Relaxed structures: I4/mmm In(001) on Fd-3m LaRu2(100)

5 cells of In(001) on 2 of LaRu2(100), with [2-10] along [001]; the film is strained by +3.5% and +3.5% in the plane and −5.9% along its normal. The learned potential PET-MAD placed the film on the substrate, for up to three pairs of terminations. DFT then relaxed up to 6 Å on each side of the interface, with the rest of the substrate held and the rest of the film rigid, and the same atoms of each slab alone.

The interface (In25La14Ru28), relaxed in r2SCAN+rVV10:
67
Lattice="5.4147 5.4147 0 -5.4147 5.4147 0 0 0 38.4" pbc="T T F"
La -2.72 5.404 7.671
La 2.694 5.404 7.671
Ru 0.001 1.438 8.696
Ru -0.01 3.933 8.702
Ru 0.001 6.853 8.696
Ru -0.01 9.348 8.702
La -2.71 8.112 9.596
La 2.705 8.112 9.596
Ru -4.012 5.405 10.385
Ru -1.393 5.403 10.382
Ru 1.403 5.405 10.385
Ru 4.022 5.403 10.382
La 0 2.7 11.496
La 0 8.115 11.496
Ru -2.707 4.082 12.429
Ru 2.708 4.082 12.429
Ru -2.71 6.716 12.426
Ru 2.704 6.716 12.426
La 0 0 13.322
La 0 5.415 13.322
Ru -1.354 2.707 14.279
Ru 1.354 2.707 14.279
Ru -1.354 8.122 14.279
Ru 1.354 8.122 14.279
La -2.68 5.426 15.306
La 2.744 5.428 15.296
Ru 0.053 3.91 16.236
Ru 0.063 6.911 16.212
Ru 0.017 9.533 16.223
Ru 0.013 1.363 16.333
La -2.724 2.78 17.146
La -2.691 8.137 17.139
Ru 1.064 5.451 18.065
Ru 4.049 5.549 18.248
Ru -1.319 5.392 18.28
Ru -4.097 5.517 18.269
La -0.062 8.601 19.307
La 0.002 2.49 19.463
Ru 2.412 4.077 19.789
Ru 2.39 6.912 19.777
Ru -2.485 6.868 19.916
Ru -2.44 3.982 20.101
In 0.061 5.612 20.723
In -4.076 5.475 21.625
In 3.817 5.556 21.632
In 2.571 2.856 22.26
In 1.691 7.735 22.338
In -1.221 3.902 22.674
In -0.36 9.147 24.087
In 0.142 1.74 24.216
In 1.665 5.267 24.198
In -2.027 6.179 24.399
In 2.494 2.896 26.533
In -0.755 3.979 26.533
In -4.003 5.062 26.533
In 3.577 6.145 26.533
In 0.328 7.228 26.533
In 0.33 1.808 28.75
In 1.412 5.057 28.75
In -1.836 6.14 28.75
In 2.495 8.305 28.75
In -0.753 9.388 28.75
In 2.496 2.895 30.969
In -0.753 3.978 30.969
In -4.002 5.061 30.969
In 3.578 6.144 30.969
In 0.33 7.227 30.969

The strained slab of I4/mmm In(001) alone (In25), relaxed in r2SCAN+rVV10:
25
Lattice="5.4147 5.4147 0 -5.4147 5.4147 0 0 0 22.4" pbc="T T F"
In -0.287 3.873 6.501
In -3.534 4.938 6.499
In 4.066 5.98 6.497
In 0.785 7.081 6.51
In -2.445 8.175 6.514
In -2.442 2.76 8.846
In 0.789 1.698 8.874
In 1.89 4.938 8.889
In -1.376 6.018 8.91
In -0.268 9.265 8.898
In -0.271 3.879 11.215
In -3.519 4.962 11.215
In 4.061 6.045 11.215
In 0.812 7.128 11.215
In -2.436 8.211 11.215
In 0.813 1.708 13.433
In -2.435 2.791 13.433
In 1.896 4.957 13.433
In -1.353 6.039 13.433
In -0.27 9.288 13.433
In -0.269 3.878 15.652
In -3.518 4.96 15.652
In 4.062 6.043 15.652
In 0.814 7.126 15.652
In -2.435 8.209 15.652

The interface (In25La14Ru28), relaxed in r2SCAN+rVV10:
67
Lattice="5.4147 5.4147 0 -5.4147 5.4147 0 0 0 35.84" pbc="T T F"
Ru 0.001 1.398 6.721
La 2.706 2.707 6.686
Ru 0.005 3.956 6.721
Ru 0.001 6.812 6.721
La 2.706 8.122 6.686
Ru 0.005 9.371 6.721
Ru -3.898 5.409 8.128
Ru -1.514 5.409 8.12
Ru 1.517 5.409 8.128
Ru 3.9 5.409 8.12
La 0.002 2.702 9.212
La 0.002 8.117 9.212
Ru -2.709 3.956 10.072
Ru 2.705 3.956 10.072
Ru -2.706 6.851 10.065
Ru 2.709 6.851 10.065
La 0 0 11.036
La 0 5.415 11.036
Ru -1.354 2.707 12.053
Ru 1.354 2.707 12.053
Ru -1.354 8.122 12.053
Ru 1.354 8.122 12.053
La -2.707 5.415 13.01
La 2.707 5.415 13.01
Ru -0.027 4.133 13.944
Ru -0.017 6.7 13.943
Ru -0.019 9.534 13.941
Ru -0.014 1.275 13.956
La 2.667 2.716 14.84
La 2.68 8.124 14.815
Ru -4.021 5.445 15.875
Ru 1.399 5.403 15.864
Ru 3.962 5.406 15.903
Ru -1.456 5.452 15.908
La -0.083 2.715 16.701
La -0.034 8.139 16.665
Ru -2.719 3.975 17.771
Ru 2.702 6.838 17.795
Ru 2.645 4.012 17.86
Ru -2.769 6.815 17.859
La 0.056 5.465 18.481
La 0 10.806 18.522
In 1.104 2.711 19.994
In -1.314 8.12 20.016
In 1.626 8.128 19.966
In -2.601 5.405 20.26
In 2.749 5.378 20.377
In -0.59 1.158 22.083
In -0.559 4.232 22.127
In 1.065 6.652 22.624
In -3.877 4.412 22.74
In -2.512 7.848 22.822
In 0.69 1.191 24.885
In 1.773 4.44 24.885
In -1.476 5.523 24.885
In 2.856 7.689 24.885
In -0.393 8.772 24.885
In -0.392 3.352 27.103
In -3.64 4.434 27.103
In 3.94 5.517 27.103
In 0.691 6.6 27.103
In -2.558 7.683 27.103
In 0.692 1.19 29.322
In 1.774 4.439 29.322
In -1.474 5.521 29.322
In 2.857 7.687 29.322
In -0.392 8.77 29.322

The interface (In25La14Ru28), relaxed in r2SCAN+rVV10:
67
Lattice="5.4147 5.4147 0 -5.4147 5.4147 0 0 0 38.4" pbc="T T F"
Ru -0.008 4.433 7.534
Ru -0.008 9.848 7.534
La -2.72 2.785 7.768
La 2.695 2.785 7.768
Ru -3.924 5.464 9.043
Ru -1.51 5.47 9.034
Ru 1.491 5.464 9.043
Ru 3.904 5.47 9.034
La -0.008 2.683 9.872
La -0.008 8.097 9.872
Ru -2.718 4.03 10.865
Ru 2.697 4.03 10.865
Ru -2.712 6.954 10.923
Ru 2.702 6.954 10.923
La -0.006 5.4 11.892
La -0.006 10.814 11.892
Ru -1.354 2.707 12.858
Ru 1.354 2.707 12.858
Ru -1.354 8.122 12.858
Ru 1.354 8.122 12.858
La -2.707 5.415 13.815
La 2.707 5.415 13.815
Ru 0 1.354 14.772
Ru 0 4.061 14.772
Ru 0 6.768 14.772
Ru 0 9.476 14.772
La -2.671 2.748 15.692
La -2.735 8.086 15.738
Ru 1.248 5.424 16.705
Ru 4.147 5.46 16.702
Ru -1.264 5.336 16.808
Ru -4.174 5.415 16.807
La 0.028 8.135 17.604
La 0.006 2.666 17.857
Ru 2.643 6.535 18.438
Ru 2.725 3.885 18.499
Ru -2.807 4.351 18.556
Ru -2.659 6.776 18.824
La 0.218 5.557 19.871
La 4.879 5.227 20.01
Ru 2.095 8.046 20.252
Ru -0.854 7.963 20.497
In 1.92 2.935 21.007
In -2.829 5.3 21.194
In -0.956 2.898 21.712
In 2.438 6.16 22.434
In 0.744 8.813 22.585
In -1.4 6.879 23.216
In 0.86 1.076 23.916
In 0.379 4.472 24.028
In 3.849 4.377 24.408
In -2.777 2.941 24.809
In 2.516 2.989 26.811
In -0.733 4.072 26.811
In -3.982 5.155 26.811
In 3.599 6.238 26.811
In 0.35 7.321 26.811
In 0.351 1.901 29.029
In -2.898 2.984 29.029
In 1.434 5.149 29.029
In -1.815 6.232 29.029
In -0.732 9.481 29.029
In 2.517 2.988 31.247
In -0.732 4.071 31.247
In -3.981 5.154 31.247
In 3.6 6.237 31.247
In 0.351 7.319 31.247
